Relaxed structures: Fm-3m KCl(100) on Cmc21 K2S3(110)

7 cells of KCl(100) on 3 of K2S3(110), with [013] along [1-1-2]; the film is strained by +2.5% and −3.2% in the plane and +0.4% along its normal. The learned potential PET-MAD placed the film on the substrate, for up to three pairs of terminations. DFT then relaxed up to 6 Å on each side of the interface, with the rest of the substrate held and the rest of the film rigid, and the same atoms of each slab alone.

The interface (42 Cl, 90 K and 72 S atoms), relaxed in r2SCAN+rVV10:
204
Lattice="6.1305 7.3464 0 -12.2609 7.3464 0 0 0 56" pbc="T T F"
S -9.941 8.182 7.591
S -3.811 8.182 7.591
S 2.32 8.182 7.591
K -6.895 7.517 7.69
K -0.764 7.517 7.69
K 5.366 7.517 7.69
S 1.277 2.196 8.758
S -4.854 9.542 8.758
S 1.277 9.542 8.758
K -4.135 5.571 9.44
K 1.996 5.571 9.44
K -4.135 12.918 9.44
S -7.181 4.868 9.57
S -1.051 4.868 9.57
S -7.181 12.214 9.57
S 0.63 1.19 10.474
S -5.5 8.536 10.474
S 0.63 8.536 10.474
K -2.416 2.012 10.593
K -8.547 9.359 10.593
K -2.416 9.359 10.593
S -7.74 6.028 11.218
S -1.61 6.028 11.218
S 4.521 6.028 11.218
S -2.969 4.857 12.301
S 3.162 4.857 12.301
S -2.969 12.203 12.301
K -6.035 3.683 12.528
K 0.095 3.683 12.528
K -6.035 11.029 12.528
K -10.991 7.356 13.387
K -4.861 7.356 13.387
K 1.27 7.356 13.387
S -1.765 1.186 13.602
S -7.895 8.532 13.602
S -1.765 8.532 13.602
S -3.114 2.363 14.674
S -9.245 9.71 14.674
S -3.114 9.71 14.674
K -8.44 5.715 15.267
K -2.31 5.715 15.267
K 3.821 5.716 15.267
S -5.348 4.859 15.479
S 0.783 4.859 15.479
S -5.348 12.205 15.479
S -9.868 8.532 16.281
S -3.738 8.532 16.281
S 2.392 8.532 16.281
K -0.646 2.042 16.492
K -6.776 9.389 16.492
K -0.646 9.389 16.492
S -5.972 6.037 17.085
S 0.159 6.037 17.085
S -5.972 13.383 17.085
S -7.321 4.859 18.157
S -1.191 4.859 18.157
S -7.321 12.205 18.157
K -4.225 3.683 18.372
K 1.905 3.683 18.372
K -4.225 11.029 18.372
K -9.174 7.356 19.242
K -3.044 7.356 19.242
K 3.087 7.356 19.242
S 0.052 1.186 19.457
S -6.078 8.532 19.457
S 0.052 8.532 19.457
S -1.297 2.363 20.529
S -7.427 9.71 20.529
S -1.297 9.71 20.529
K -6.623 5.715 21.122
K -0.492 5.716 21.122
K -6.623 13.062 21.122
S -3.531 4.859 21.333
S 2.6 4.859 21.333
S -3.531 12.205 21.333
S -1.921 1.186 22.136
S -8.051 8.532 22.136
S -1.921 8.532 22.136
K 1.171 2.042 22.348
K -4.959 9.389 22.348
K 1.171 9.389 22.348
S -4.154 6.037 22.94
S 1.976 6.037 22.94
S -4.154 13.383 22.94
S -5.504 4.859 24.012
S 0.627 4.859 24.012
S -5.504 12.205 24.012
K -2.408 3.683 24.227
K -8.538 11.029 24.227
K -2.408 11.029 24.227
K -7.352 7.351 25.092
K -1.227 7.375 25.091
K 4.889 7.357 25.066
S -10.408 8.522 25.3
S -4.274 8.515 25.328
S 1.828 8.557 25.343
S 0.481 2.347 26.37
S -5.644 9.69 26.401
S 0.474 9.742 26.423
K -4.821 5.713 27.033
K 1.285 5.725 27.001
K -4.859 13.038 26.996
S -1.774 4.872 27.131
S -7.887 12.203 27.087
S -7.884 4.856 27.205
S -0.131 1.132 27.966
S -6.232 8.514 28.032
S -0.113 8.552 28.049
K -3.168 1.967 28.202
K -9.284 9.235 28.153
K -3.18 9.263 28.227
S 3.766 5.918 28.776
S -2.322 5.981 28.819
S -8.557 5.922 28.872
K -0.356 3.7 29.791
S 2.549 4.612 29.833
S -3.796 12.041 29.846
S -3.419 4.693 30.041
K -6.714 11.066 29.994
K -0.465 11.162 29.953
K -9.937 6.869 32.426
Cl 0.324 2.249 32.535
Cl -7.3 8.714 32.468
K -5.455 6.05 32.694
K 3.884 7.837 32.732
K -1.541 4.936 32.836
K -4.526 10.273 32.83
Cl -6.518 12.661 32.764
Cl -3.98 3.119 32.904
K 2.986 3.829 32.859
Cl -2.991 7.669 32.853
Cl -1.763 11.65 32.865
Cl 1.196 6.332 32.971
K -0.332 8.91 33.034
Cl -9.994 6.976 35.725
K 0.466 2.228 35.797
K -7.365 8.553 35.776
K -3.903 3.27 35.943
Cl 3.119 3.786 35.931
Cl -1.296 4.852 35.924
Cl -5.604 5.955 35.87
K -3.008 7.511 35.948
Cl 3.991 7.98 35.879
Cl -4.733 10.147 35.904
K -2.081 11.72 35.919
K -6.5 12.741 35.881
K 1.354 6.405 35.977
Cl -0.389 9.051 36.028
Cl 0.498 2.238 39.026
Cl -3.881 3.287 39.026
K 3.125 3.812 39.026
K -1.254 4.861 39.026
K -5.633 5.911 39.026
Cl 1.373 6.436 39.026
K -10.012 6.96 39.026
Cl -3.006 7.485 39.026
K 4.001 8.01 39.026
Cl -7.384 8.534 39.026
K -0.378 9.059 39.026
K -4.757 10.109 39.026
Cl -2.13 11.683 39.026
Cl -6.509 12.732 39.026
K 0.498 2.238 42.157
K -3.881 3.287 42.157
Cl 3.125 3.812 42.157
Cl -1.254 4.861 42.157
Cl -5.633 5.911 42.157
K 1.373 6.436 42.157
Cl -10.012 6.96 42.157
K -3.006 7.485 42.157
Cl 4.001 8.01 42.157
K -7.384 8.534 42.157
Cl -0.378 9.059 42.157
Cl -4.757 10.109 42.157
K -2.13 11.683 42.157
K -6.509 12.732 42.157
Cl 0.502 2.245 45.283
Cl -3.876 3.294 45.283
K 3.131 3.818 45.284
K -1.248 4.868 45.284
K -5.626 5.917 45.284
Cl 1.378 6.442 45.283
K -10.005 6.967 45.284
Cl -3.001 7.492 45.283
K 4.007 8.016 45.284
Cl -7.38 8.541 45.283
K -0.372 9.066 45.284
K -4.751 10.115 45.284
Cl -2.125 11.69 45.283
Cl -6.504 12.739 45.283
K 0.496 2.243 48.381
K -3.883 3.293 48.381
Cl 3.123 3.818 48.406
Cl -1.255 4.868 48.406
Cl -5.634 5.917 48.406
K 1.372 6.441 48.381
Cl -10.013 6.967 48.406
K -3.007 7.491 48.381
Cl 3.999 8.016 48.406
K -7.386 8.54 48.381
Cl -0.38 9.066 48.406
Cl -4.758 10.115 48.406
K -2.131 11.689 48.381
K -6.51 12.738 48.381

The strained slab of Fm-3m KCl(100) alone (42 Cl and 42 K atoms), relaxed in r2SCAN+rVV10:
84
Lattice="6.1305 7.3464 0 -12.2609 7.3464 0 0 0 28.8" pbc="T T F"
Cl 0.493 2.248 6.585
Cl -3.886 3.295 6.585
K 3.122 3.818 6.618
K -1.26 4.872 6.609
K -5.639 5.913 6.609
Cl 1.372 6.444 6.591
K -10.015 6.968 6.619
Cl -3.011 7.49 6.591
K 4.001 8.018 6.61
Cl -7.389 8.544 6.587
K -0.377 9.06 6.624
K -4.767 10.116 6.615
Cl -2.135 11.69 6.594
Cl -6.513 12.742 6.592
K 0.498 2.238 9.704
K -3.881 3.286 9.705
Cl 3.124 3.811 9.713
Cl -1.255 4.863 9.709
Cl -5.636 5.907 9.709
K 1.374 6.434 9.71
Cl -10.015 6.963 9.712
K -3.009 7.484 9.707
Cl 3.998 8.013 9.709
K -7.385 8.53 9.708
Cl -0.381 9.06 9.711
Cl -4.761 10.109 9.712
K -2.135 11.684 9.706
K -6.51 12.734 9.709
Cl 0.496 2.233 12.834
Cl -3.883 3.282 12.834
K 3.123 3.807 12.834
K -1.256 4.857 12.834
K -5.635 5.906 12.834
Cl 1.372 6.431 12.834
K -10.014 6.955 12.834
Cl -3.007 7.48 12.834
K 3.999 8.005 12.834
Cl -7.386 8.53 12.834
K -0.38 9.055 12.834
K -4.759 10.104 12.834
Cl -2.131 11.678 12.834
Cl -6.51 12.728 12.834
K 0.496 2.233 15.965
K -3.883 3.282 15.965
Cl 3.123 3.807 15.965
Cl -1.256 4.857 15.965
Cl -5.635 5.906 15.965
K 1.372 6.431 15.965
Cl -10.014 6.955 15.965
K -3.007 7.48 15.965
Cl 3.999 8.005 15.965
K -7.386 8.53 15.965
Cl -0.38 9.055 15.965
Cl -4.759 10.104 15.965
K -2.131 11.678 15.965
K -6.51 12.728 15.965
Cl 0.501 2.24 19.091
Cl -3.878 3.289 19.091
K 3.13 3.814 19.093
K -1.249 4.863 19.093
K -5.628 5.912 19.093
Cl 1.376 6.438 19.091
K -10.007 6.962 19.093
Cl -3.002 7.487 19.091
K 4.005 8.012 19.093
Cl -7.381 8.537 19.091
K -0.373 9.061 19.093
K -4.752 10.11 19.093
Cl -2.127 11.685 19.091
Cl -6.506 12.735 19.091
K 0.494 2.239 22.19
K -3.884 3.288 22.19
Cl 3.122 3.814 22.215
Cl -1.257 4.863 22.215
Cl -5.636 5.913 22.215
K 1.37 6.437 22.19
Cl -10.015 6.962 22.215
K -3.009 7.486 22.19
Cl 3.998 8.012 22.215
K -7.388 8.536 22.19
Cl -0.381 9.061 22.215
Cl -4.76 10.111 22.215
K -2.133 11.684 22.19
K -6.512 12.733 22.19
